Relaxed structures from a DFT study of Ir on Rh's site at the 1/2⟨110⟩ edge dislocation in Rh (Fm-3m)

They can include metastable forms and reference structures, such as a clean host or a free molecule. Learned potentials proposed many of the starting structures, and made any amorphous part.

The defect in the dipole's cell (IrRh743), relaxed in PBEsol with the first 504 atoms held:
744
Lattice="41.6992 0 0 0.0692 26.1953 2.3156 0 0 9.2623" pbc="T T T"
Rh 36.153 1.019 0.745
Rh 38.925 1.153 0.724
Rh 0.006 1.285 0.7
Rh 11.214 1.309 0.691
Rh 2.791 1.379 0.671
Rh 5.601 1.407 0.656
Rh 8.422 1.389 0.664
Rh 22.491 7.32 0.716
Rh 25.157 7.276 0.715
Rh 27.825 7.275 0.715
Rh 30.493 7.317 0.715
Rh 19.832 7.403 0.717
Rh 33.156 7.396 0.716
Rh 17.188 7.516 0.725
Rh 35.806 7.503 0.72
Rh 38.43 7.634 0.739
Rh 33.389 0.894 0.767
Rh 14.578 7.658 0.751
Rh 12.017 7.824 0.811
Rh 41.007 7.792 0.788
Rh 1.848 7.905 0.868
Rh 4.384 7.889 0.949
Rh 9.481 7.899 0.9
Rh 6.939 7.875 0.963
Rh 7.033 3.547 1.344
Rh 12.718 3.399 1.441
Rh 1.308 3.503 1.411
Rh 9.903 3.521 1.391
Rh 4.162 3.551 1.354
Rh 31.953 3.004 1.519
Rh 34.696 3.109 1.502
Rh 37.447 3.234 1.481
Rh 40.213 3.371 1.452
Rh 21.224 9.548 1.485
Rh 23.859 9.484 1.477
Rh 26.498 9.463 1.474
Rh 29.138 9.481 1.477
Rh 31.776 9.541 1.483
Rh 18.597 9.649 1.496
Rh 34.407 9.638 1.492
Rh 15.987 9.783 1.515
Rh 37.022 9.764 1.509
Rh 13.395 9.936 1.548
Rh 39.62 9.91 1.537
Rh 31.661 16.115 1.47
Rh 34.248 16.243 1.51
Rh 36.844 16.389 1.54
Rh 0.509 10.043 1.577
Rh 3.093 10.103 1.615
Rh 5.663 10.103 1.632
Rh 8.229 10.099 1.623
Rh 10.809 10.058 1.59
Rh 39.457 16.518 1.558
Rh 0.388 16.619 1.567
Rh 10.941 16.633 1.568
Rh 3.026 16.684 1.574
Rh 5.665 16.708 1.577
Rh 8.304 16.691 1.575
Rh 5.607 5.671 1.94
Rh 2.731 5.662 2.002
Rh 8.459 5.662 1.965
Rh 11.401 5.601 2.108
Rh 35.967 5.327 2.25
Rh 14.24 5.472 2.208
Rh 38.702 5.452 2.223
Rh 41.498 5.583 2.156
Rh 22.575 11.704 2.241
Rh 25.194 11.664 2.229
Rh 27.812 11.662 2.229
Rh 30.432 11.698 2.241
Rh 7.062 25.436 2.25
Rh 30.541 5.136 2.273
Rh 33.25 5.219 2.264
Rh 19.958 11.789 2.258
Rh 33.052 11.78 2.257
Rh 17.351 11.916 2.278
Rh 35.662 11.901 2.276
Rh 38.263 12.043 2.299
Rh 14.754 12.065 2.305
Rh 12.157 12.201 2.336
Rh 40.862 12.181 2.328
Rh 32.866 18.359 2.256
Rh 35.438 18.519 2.309
Rh 38.056 18.652 2.33
Rh 1.667 18.846 2.336
Rh 40.704 18.763 2.335
Rh 4.334 18.893 2.336
Rh 7.002 18.897 2.336
Rh 9.669 18.858 2.336
Rh 34.92 25 2.33
Rh 37.693 25.135 2.309
Rh 40.458 25.262 2.287
Rh 1.52 25.368 2.266
Rh 4.286 25.429 2.251
Rh 9.834 25.385 2.261
Rh 1.765 12.274 2.36
Rh 4.365 12.309 2.383
Rh 6.959 12.308 2.386
Rh 9.555 12.281 2.368
Rh 37.538 1.086 3.05
Rh 12.607 1.247 3.021
Rh 40.314 1.221 3.028
Rh 1.398 1.339 3
Rh 4.191 1.401 2.976
Rh 7.014 1.404 2.972
Rh 9.82 1.358 2.991
Rh 23.824 7.293 3.031
Rh 26.491 7.27 3.03
Rh 29.16 7.291 3.031
Rh 21.16 7.357 3.032
Rh 31.826 7.352 3.031
Rh 34.484 7.447 3.033
Rh 18.507 7.456 3.035
Rh 15.878 7.583 3.05
Rh 37.122 7.566 3.042
Rh 29.102 13.869 2.991
Rh 31.704 13.924 3.019
Rh 34.305 14.039 3.05
Rh 32.009 0.839 3.093
Rh 34.77 0.955 3.071
Rh 13.291 7.742 3.093
Rh 39.725 7.71 3.074
Rh 0.58 7.864 3.14
Rh 36.904 14.182 3.078
Rh 13.514 14.338 3.102
Rh 39.507 14.319 3.099
Rh 0.423 14.427 3.116
Rh 10.9 14.44 3.12
Rh 3.044 14.491 3.131
Rh 5.663 14.512 3.139
Rh 8.281 14.496 3.134
Rh 36.52 20.767 3.131
Rh 39.245 20.887 3.111
Rh 0.26 20.987 3.099
Rh 11.084 21.003 3.098
Rh 2.967 21.057 3.092
Rh 5.671 21.086 3.089
Rh 8.376 21.067 3.091
Rh 3.115 7.908 3.229
Rh 10.748 7.88 3.169
Rh 33.753 20.635 3.176
Rh 5.66 7.875 3.282
Rh 8.213 7.888 3.255
Rh 2.727 3.541 3.696
Rh 5.598 3.55 3.658
Rh 8.47 3.543 3.677
Rh 11.318 3.47 3.736
Rh 33.324 3.054 3.827
Rh 36.07 3.17 3.808
Rh 38.828 3.302 3.783
Rh 41.604 3.441 3.75
Rh 22.541 9.511 3.796
Rh 25.179 9.468 3.791
Rh 27.818 9.467 3.79
Rh 30.457 9.506 3.795
Rh 19.909 9.594 3.805
Rh 33.093 9.586 3.803
Rh 17.29 9.713 3.82
Rh 35.717 9.698 3.815
Rh 38.323 9.835 3.837
Rh 14.689 9.859 3.846
Rh 32.954 16.171 3.806
Rh 35.545 16.317 3.842
Rh 1.567 23.199 3.843
Rh 9.782 23.215 3.841
Rh 4.304 23.256 3.836
Rh 7.043 23.263 3.835
Rh 12.102 10.006 3.884
Rh 40.914 9.983 3.872
Rh 1.802 10.084 3.913
Rh 4.38 10.106 3.942
Rh 6.945 10.101 3.946
Rh 9.517 10.087 3.924
Rh 38.149 16.457 3.866
Rh 12.256 16.589 3.879
Rh 40.77 16.573 3.879
Rh 1.706 16.656 3.886
Rh 4.346 16.701 3.892
Rh 6.985 16.704 3.892
Rh 9.623 16.667 3.887
Rh 35.018 22.852 3.903
Rh 37.778 22.985 3.877
Rh 40.526 23.104 3.858
Rh 9.921 5.642 4.338
Rh 4.181 5.672 4.271
Rh 7.027 5.668 4.258
Rh 1.252 5.631 4.398
Rh 15.623 5.404 4.545
Rh 12.839 5.542 4.488
Rh 40.089 5.519 4.515
Rh 26.503 11.659 4.543
Rh 29.188 5.107 4.591
Rh 31.895 5.173 4.585
Rh 34.607 5.27 4.573
Rh 37.33 5.388 4.554
Rh 21.266 11.741 4.565
Rh 23.885 11.679 4.55
Rh 29.122 11.675 4.55
Rh 31.743 11.733 4.564
Rh 18.653 11.848 4.583
Rh 34.359 11.836 4.581
Rh 16.052 11.989 4.606
Rh 36.964 11.971 4.602
Rh 13.456 12.138 4.636
Rh 39.562 12.115 4.629
Rh 34.145 18.441 4.602
Rh 36.742 18.589 4.638
Rh 39.378 18.711 4.65
Rh 36.308 25.068 4.635
Rh 39.076 25.2 4.614
Rh 0.14 25.319 4.592
Rh 11.216 25.34 4.587
Rh 2.901 25.405 4.573
Rh 5.673 25.44 4.565
Rh 8.449 25.417 4.569
Rh 0.464 12.235 4.659
Rh 10.856 12.248 4.668
Rh 3.066 12.298 4.689
Rh 5.662 12.311 4.703
Rh 8.256 12.3 4.695
Rh 0.334 18.808 4.651
Rh 11.001 18.823 4.651
Rh 3 18.874 4.652
Rh 5.669 18.9 4.652
Rh 8.336 18.883 4.652
Rh 33.53 24.933 4.658
Rh 0.006 1.285 5.331
Rh 11.214 1.309 5.322
Rh 2.791 1.379 5.302
Rh 5.601 1.407 5.287
Rh 8.422 1.389 5.295
Rh 22.491 7.32 5.347
Rh 25.157 7.276 5.346
Rh 27.825 7.275 5.346
Rh 30.493 7.317 5.347
Rh 19.832 7.403 5.348
Rh 33.156 7.396 5.347
Rh 30.403 13.889 5.319
Rh 33.389 0.894 5.398
Rh 36.153 1.019 5.376
Rh 38.925 1.153 5.355
Rh 17.188 7.516 5.356
Rh 35.806 7.503 5.351
Rh 38.43 7.634 5.37
Rh 14.578 7.658 5.382
Rh 12.017 7.824 5.443
Rh 41.007 7.792 5.419
Rh 33.005 13.975 5.351
Rh 35.604 14.11 5.38
Rh 14.817 14.272 5.407
Rh 38.204 14.253 5.405
Rh 12.208 14.394 5.427
Rh 40.813 14.378 5.423
Rh 1.733 14.465 5.44
Rh 9.59 14.474 5.443
Rh 37.885 20.829 5.435
Rh 40.603 20.94 5.42
Rh 1.614 21.026 5.41
Rh 9.729 21.04 5.409
Rh 4.32 21.077 5.406
Rh 7.023 21.083 5.405
Rh 1.848 7.905 5.5
Rh 9.481 7.899 5.531
Rh 4.354 14.506 5.452
Rh 6.972 14.509 5.454
Rh 35.145 20.702 5.464
Rh 4.384 7.889 5.58
Rh 6.939 7.875 5.594
Rh 1.308 3.503 6.042
Rh 7.033 3.547 5.975
Rh 9.903 3.521 6.022
Rh 4.162 3.551 5.985
Rh 34.696 3.109 6.133
Rh 37.447 3.234 6.112
Rh 12.718 3.399 6.072
Rh 40.213 3.371 6.083
Rh 21.224 9.548 6.116
Rh 23.859 9.484 6.108
Rh 26.498 9.463 6.105
Rh 29.138 9.481 6.108
Rh 31.776 9.541 6.114
Rh 18.597 9.649 6.127
Rh 34.407 9.638 6.123
Rh 15.987 9.783 6.147
Rh 37.022 9.764 6.14
Rh 31.661 16.115 6.101
Rh 34.248 16.243 6.141
Rh 5.673 23.266 6.15
Rh 31.953 3.004 6.15
Rh 13.395 9.936 6.179
Rh 39.62 9.91 6.169
Rh 0.509 10.043 6.208
Rh 3.093 10.103 6.246
Rh 10.809 10.058 6.221
Rh 36.844 16.389 6.171
Rh 39.457 16.518 6.189
Rh 0.388 16.619 6.198
Rh 10.941 16.633 6.199
Rh 3.026 16.684 6.205
Rh 5.665 16.708 6.208
Rh 8.304 16.691 6.206
Rh 33.633 22.782 6.235
Rh 36.4 22.92 6.205
Rh 39.153 23.047 6.183
Rh 0.198 23.155 6.166
Rh 2.935 23.233 6.154
Rh 8.413 23.245 6.153
Rh 11.152 23.174 6.163
Rh 5.663 10.103 6.263
Rh 8.229 10.099 6.254
Rh 2.731 5.662 6.633
Rh 5.607 5.671 6.571
Rh 8.459 5.662 6.597
Rh 11.401 5.601 6.739
Rh 14.24 5.472 6.839
Rh 41.498 5.583 6.787
Rh 30.541 5.136 6.904
Rh 33.25 5.219 6.895
Rh 35.967 5.327 6.881
Rh 38.702 5.452 6.854
Rh 22.575 11.704 6.872
Rh 25.194 11.664 6.86
Rh 27.812 11.662 6.861
Rh 30.432 11.698 6.872
Rh 19.958 11.789 6.889
Rh 33.052 11.78 6.888
Rh 17.351 11.916 6.909
Rh 35.662 11.901 6.907
Rh 38.263 12.043 6.93
Rh 14.754 12.065 6.936
Rh 32.866 18.359 6.887
Rh 35.438 18.519 6.94
Rh 37.693 25.135 6.94
Rh 40.458 25.262 6.919
Rh 1.52 25.368 6.897
Rh 4.286 25.429 6.883
Rh 7.062 25.436 6.881
Rh 9.834 25.385 6.892
Rh 12.157 12.201 6.967
Rh 40.862 12.181 6.959
Rh 1.765 12.274 6.991
Rh 4.365 12.309 7.014
Rh 6.959 12.308 7.017
Rh 9.555 12.281 6.999
Rh 38.056 18.652 6.961
Rh 1.667 18.846 6.967
Rh 40.704 18.763 6.967
Rh 4.334 18.893 6.967
Rh 7.002 18.897 6.967
Rh 9.669 18.858 6.967
Rh 34.92 25 6.961
Rh 1.398 1.339 7.631
Rh 4.191 1.401 7.607
Rh 7.014 1.404 7.603
Rh 9.82 1.358 7.622
Rh 29.102 13.869 7.622
Rh 31.704 13.924 7.65
Rh 32.009 0.839 7.724
Rh 34.77 0.955 7.702
Rh 37.538 1.086 7.681
Rh 12.607 1.247 7.652
Rh 40.314 1.221 7.659
Rh 23.824 7.293 7.662
Rh 26.491 7.27 7.661
Rh 29.16 7.291 7.662
Rh 21.16 7.357 7.663
Rh 31.826 7.352 7.662
Rh 34.484 7.447 7.663
Rh 18.507 7.456 7.666
Rh 15.878 7.583 7.681
Rh 37.122 7.566 7.673
Rh 13.291 7.742 7.723
Rh 39.725 7.71 7.705
Rh 34.305 14.039 7.682
Rh 36.904 14.182 7.709
Rh 13.514 14.338 7.733
Rh 39.507 14.319 7.73
Rh 0.423 14.427 7.747
Rh 39.245 20.887 7.742
Rh 0.26 20.987 7.73
Rh 11.084 21.003 7.729
Rh 2.967 21.057 7.723
Rh 5.671 21.086 7.721
Rh 8.376 21.067 7.722
Rh 0.58 7.864 7.771
Rh 10.748 7.88 7.8
Rh 10.9 14.44 7.751
Rh 3.044 14.491 7.762
Rh 5.663 14.512 7.77
Rh 8.281 14.496 7.765
Rh 33.753 20.635 7.808
Rh 36.52 20.767 7.763
Rh 3.115 7.909 7.86
Rh 5.66 7.875 7.913
Rh 8.213 7.888 7.885
Rh 2.727 3.541 8.327
Rh 5.598 3.55 8.288
Rh 8.47 3.543 8.308
Rh 36.07 3.17 8.439
Rh 38.828 3.302 8.414
Rh 41.604 3.441 8.381
Rh 11.318 3.469 8.366
Rh 22.541 9.511 8.427
Rh 25.179 9.468 8.421
Rh 27.818 9.467 8.421
Rh 30.457 9.506 8.426
Rh 19.909 9.594 8.436
Rh 33.093 9.586 8.434
Rh 35.717 9.698 8.446
Rh 32.954 16.171 8.437
Rh 33.324 3.054 8.457
Rh 17.29 9.713 8.451
Rh 38.323 9.835 8.468
Rh 14.689 9.859 8.477
Rh 12.102 10.006 8.515
Rh 40.914 9.983 8.503
Rh 1.802 10.084 8.544
Rh 35.545 16.317 8.473
Rh 38.149 16.457 8.497
Rh 12.256 16.589 8.51
Rh 40.77 16.573 8.51
Rh 1.706 16.656 8.517
Rh 4.346 16.701 8.523
Rh 6.985 16.704 8.523
Rh 9.623 16.667 8.518
Rh 35.018 22.852 8.534
Rh 37.778 22.985 8.508
Rh 40.526 23.104 8.489
Rh 1.567 23.199 8.474
Rh 9.782 23.215 8.472
Rh 4.304 23.256 8.467
Rh 7.043 23.263 8.466
Rh 4.38 10.106 8.573
Rh 6.945 10.101 8.577
Rh 9.517 10.087 8.555
Rh 4.181 5.672 8.902
Rh 7.027 5.668 8.889
Rh 1.251 5.631 9.029
Rh 9.921 5.642 8.969
Rh 12.839 5.542 9.119
Rh 40.089 5.519 9.145
Rh 29.188 5.107 9.222
Rh 31.895 5.173 9.216
Rh 34.607 5.27 9.204
Rh 15.623 5.404 9.176
Rh 37.33 5.388 9.185
Rh 21.266 11.741 9.196
Rh 23.885 11.679 9.181
Rh 26.503 11.659 9.174
Rh 29.122 11.675 9.181
Rh 31.743 11.733 9.195
Rh 18.653 11.848 9.214
Rh 34.359 11.836 9.212
Rh 16.052 11.989 9.237
Rh 36.964 11.971 9.233
Rh 34.145 18.441 9.233
Rh 39.076 25.2 9.245
Rh 0.14 25.319 9.223
Rh 11.216 25.34 9.218
Rh 2.901 25.405 9.204
Rh 5.673 25.44 9.196
Rh 8.449 25.417 9.2
Rh 13.456 12.138 9.266
Rh 39.562 12.115 9.259
Rh 0.464 12.235 9.29
Rh 10.856 12.248 9.299
Rh 3.066 12.298 9.32
Rh 5.662 12.311 9.334
Rh 8.256 12.3 9.326
Rh 36.742 18.589 9.269
Rh 39.378 18.711 9.28
Rh 0.334 18.808 9.282
Rh 11.001 18.823 9.282
Rh 3 18.874 9.282
Rh 5.669 18.9 9.283
Rh 8.336 18.883 9.282
Rh 33.53 24.933 9.288
Rh 36.308 25.068 9.266
Rh 30.403 13.889 9.95
Rh 33.005 13.975 9.982
Rh 35.604 14.11 10.011
Rh 14.817 14.272 10.038
Rh 38.204 14.253 10.035
Rh 1.614 21.026 10.041
Rh 9.729 21.04 10.04
Rh 4.32 21.078 10.036
Rh 7.023 21.083 10.036
Rh 12.208 14.394 10.057
Rh 40.813 14.378 10.054
Rh 1.733 14.465 10.071
Rh 4.354 14.506 10.083
Rh 6.972 14.509 10.085
Rh 9.59 14.474 10.074
Rh 35.145 20.702 10.095
Rh 37.885 20.829 10.066
Rh 40.603 20.94 10.051
Rh 36.4 22.92 10.836
Rh 39.153 23.047 10.813
Rh 0.198 23.155 10.796
Rh 2.935 23.233 10.785
Rh 8.413 23.245 10.784
Rh 11.152 23.174 10.794
Rh 5.673 23.266 10.781
Rh 33.633 22.782 10.866
Rh 16.78 1.034 0.743
Rh 14 1.176 0.719
Rh 25.086 0.74 0.801
Rh 27.86 0.736 0.8
Rh 22.314 0.798 0.789
Rh 30.629 0.792 0.788
Rh 19.548 0.904 0.766
Rh 23.943 16.073 1.431
Rh 29.079 16.066 1.433
Rh 23.739 2.933 1.529
Rh 26.479 2.905 1.532
Rh 29.216 2.93 1.529
Rh 20.998 3.009 1.518
Rh 18.251 3.12 1.5
Rh 15.493 3.252 1.474
Rh 21.361 16.122 1.467
Rh 18.775 16.253 1.507
Rh 16.181 16.406 1.539
Rh 13.569 16.536 1.557
Rh 25.236 18.294 2.092
Rh 27.79 18.287 2.095
Rh 16.992 5.338 2.244
Rh 22.696 18.268 2.165
Rh 30.329 18.262 2.171
Rh 20.16 18.366 2.248
Rh 22.426 5.138 2.272
Rh 25.132 5.091 2.277
Rh 27.836 5.089 2.277
Rh 19.714 5.226 2.262
Rh 17.593 18.532 2.305
Rh 14.976 18.67 2.328
Rh 12.33 18.78 2.334
Rh 18.147 25.011 2.329
Rh 15.368 25.154 2.306
Rh 12.598 25.285 2.282
Rh 23.714 24.789 2.384
Rh 26.537 24.762 2.394
Rh 29.353 24.784 2.383
Rh 20.937 24.876 2.357
Rh 32.14 24.871 2.355
Rh 15.391 1.105 3.046
Rh 21.312 13.932 3.018
Rh 23.913 13.874 2.989
Rh 26.507 13.86 2.979
Rh 26.473 0.731 3.118
Rh 20.931 0.845 3.093
Rh 23.699 0.761 3.112
Rh 29.246 0.757 3.111
Rh 18.166 0.966 3.07
Rh 18.713 14.05 3.05
Rh 16.117 14.2 3.079
Rh 16.527 20.784 3.133
Rh 13.799 20.906 3.11
Rh 19.294 20.642 3.184
Rh 22.205 20.538 3.319
Rh 30.872 20.531 3.306
Rh 25.112 20.501 3.423
Rh 27.953 20.499 3.416
Rh 25.228 16.069 3.737
Rh 27.793 16.066 3.738
Rh 25.108 2.911 3.847
Rh 27.847 2.91 3.847
Rh 22.369 2.966 3.839
Rh 30.585 2.962 3.841
Rh 19.626 3.061 3.825
Rh 16.874 3.184 3.803
Rh 14.108 3.325 3.774
Rh 22.653 16.088 3.762
Rh 30.369 16.08 3.765
Rh 20.068 16.179 3.803
Rh 17.48 16.331 3.84
Rh 14.877 16.475 3.865
Rh 20.829 22.719 3.939
Rh 32.239 22.713 3.938
Rh 18.038 22.864 3.902
Rh 15.275 23.004 3.876
Rh 12.524 23.124 3.856
Rh 23.655 22.634 3.993
Rh 26.536 22.622 4.021
Rh 29.407 22.625 3.993
Rh 23.963 18.277 4.436
Rh 26.514 18.296 4.399
Rh 29.062 18.266 4.443
Rh 21.427 18.299 4.525
Rh 31.596 18.294 4.532
Rh 23.78 5.109 4.591
Rh 26.484 5.084 4.593
Rh 21.071 5.178 4.583
Rh 18.355 5.279 4.57
Rh 18.882 18.449 4.598
Rh 16.289 18.605 4.635
Rh 13.656 18.729 4.648
Rh 16.756 25.084 4.633
Rh 13.982 25.222 4.61
Rh 22.325 24.829 4.695
Rh 25.126 24.769 4.708
Rh 27.949 24.767 4.707
Rh 30.747 24.82 4.685
Rh 19.538 24.941 4.658
Rh 14 1.176 5.35
Rh 22.613 13.896 5.318
Rh 25.211 13.863 5.297
Rh 27.804 13.861 5.298
Rh 20.012 13.984 5.35
Rh 25.084 0.738 5.432
Rh 27.861 0.737 5.432
Rh 22.314 0.798 5.418
Rh 30.628 0.792 5.419
Rh 19.55 0.902 5.397
Rh 16.779 1.034 5.374
Rh 17.415 14.125 5.381
Rh 15.16 20.848 5.436
Rh 12.44 20.958 5.419
Rh 32.337 20.574 5.541
Rh 17.907 20.716 5.468
Rh 20.725 20.583 5.552
Rh 23.67 20.513 5.703
Rh 26.53 20.5 5.742
Rh 29.396 20.505 5.696
Rh 20.999 3.008 6.149
Rh 18.252 3.119 6.13
Rh 15.493 3.252 6.105
Rh 21.361 16.123 6.098
Rh 23.943 16.072 6.062
Rh 26.51 16.068 6.05
Rh 29.079 16.066 6.064
Rh 18.775 16.253 6.139
Rh 23.739 2.932 6.16
Rh 26.478 2.904 6.163
Rh 29.216 2.93 6.161
Rh 16.181 16.406 6.17
Rh 13.569 16.536 6.188
Rh 19.425 22.791 6.237
Rh 16.656 22.936 6.205
Rh 13.897 23.067 6.181
Rh 25.102 22.623 6.334
Rh 27.97 22.619 6.332
Rh 22.233 22.661 6.283
Rh 30.833 22.655 6.278
Rh 25.236 18.293 6.723
Rh 27.791 18.286 6.727
Rh 22.697 18.269 6.793
Rh 30.329 18.262 6.802
Rh 22.426 5.139 6.903
Rh 25.132 5.091 6.908
Rh 27.836 5.09 6.908
Rh 19.714 5.225 6.893
Rh 16.992 5.339 6.875
Rh 20.16 18.366 6.88
Rh 17.592 18.532 6.937
Rh 15.367 25.154 6.937
Rh 12.598 25.285 6.914
Rh 14.976 18.67 6.959
Rh 12.33 18.78 6.965
Rh 23.721 24.787 7.016
Rh 26.538 24.763 7.026
Rh 29.352 24.784 7.014
Rh 20.93 24.877 6.989
Rh 32.139 24.871 6.986
Rh 18.146 25.012 6.961
Rh 21.312 13.932 7.649
Rh 23.913 13.874 7.62
Rh 26.507 13.86 7.61
Rh 26.472 0.73 7.749
Rh 20.932 0.844 7.725
Rh 23.698 0.761 7.743
Rh 29.247 0.758 7.743
Rh 18.166 0.966 7.701
Rh 15.391 1.105 7.678
Rh 18.713 14.05 7.682
Rh 16.117 14.2 7.71
Rh 13.799 20.906 7.742
Rh 19.304 20.646 7.815
Rh 16.529 20.784 7.764
Rh 22.195 20.531 7.941
Rh 30.871 20.531 7.937
Rh 25.109 20.503 8.05
Rh 27.953 20.499 8.048
Rh 16.875 3.183 8.434
Rh 14.109 3.325 8.405
Rh 22.653 16.086 8.393
Rh 25.228 16.069 8.368
Rh 27.793 16.066 8.369
Rh 30.369 16.08 8.396
Rh 20.069 16.18 8.434
Rh 25.109 2.911 8.478
Rh 27.847 2.91 8.478
Rh 22.369 2.965 8.471
Rh 30.585 2.962 8.472
Rh 19.627 3.061 8.456
Rh 17.48 16.33 8.471
Rh 14.877 16.475 8.496
Rh 18.039 22.864 8.538
Rh 15.275 23.004 8.508
Rh 12.524 23.124 8.486
Rh 23.655 22.628 8.631
Rh 29.408 22.625 8.625
Rh 20.834 22.718 8.579
Rh 32.239 22.713 8.569
Rh 26.536 22.622 8.659
Rh 26.513 18.298 9.031
Rh 23.963 18.274 9.065
Rh 29.062 18.266 9.074
Rh 23.78 5.109 9.222
Rh 26.484 5.084 9.224
Rh 21.071 5.178 9.214
Rh 18.355 5.279 9.201
Rh 21.428 18.3 9.156
Rh 31.596 18.294 9.163
Rh 18.882 18.449 9.228
Rh 13.982 25.222 9.241
Rh 16.29 18.605 9.267
Rh 13.656 18.729 9.279
Rh 22.325 24.821 9.323
Rh 25.131 24.771 9.337
Rh 27.95 24.767 9.339
Rh 30.747 24.82 9.317
Rh 19.533 24.944 9.287
Rh 16.755 25.084 9.265
Rh 22.613 13.896 9.949
Rh 25.211 13.864 9.928
Rh 27.804 13.861 9.929
Rh 20.012 13.984 9.981
Rh 17.415 14.125 10.012
Rh 12.44 20.958 10.05
Rh 17.908 20.717 10.099
Rh 15.161 20.848 10.067
Rh 20.739 20.583 10.188
Rh 32.337 20.574 10.172
Rh 23.667 20.508 10.334
Rh 29.397 20.505 10.327
Rh 26.527 20.504 10.374
Rh 26.51 16.069 10.681
Rh 16.656 22.936 10.836
Rh 13.896 23.067 10.812
Ir 22.236 22.657 10.915
Rh 30.834 22.655 10.909
Rh 19.445 22.79 10.87
Rh 25.08 22.625 10.965
Rh 27.973 22.619 10.963
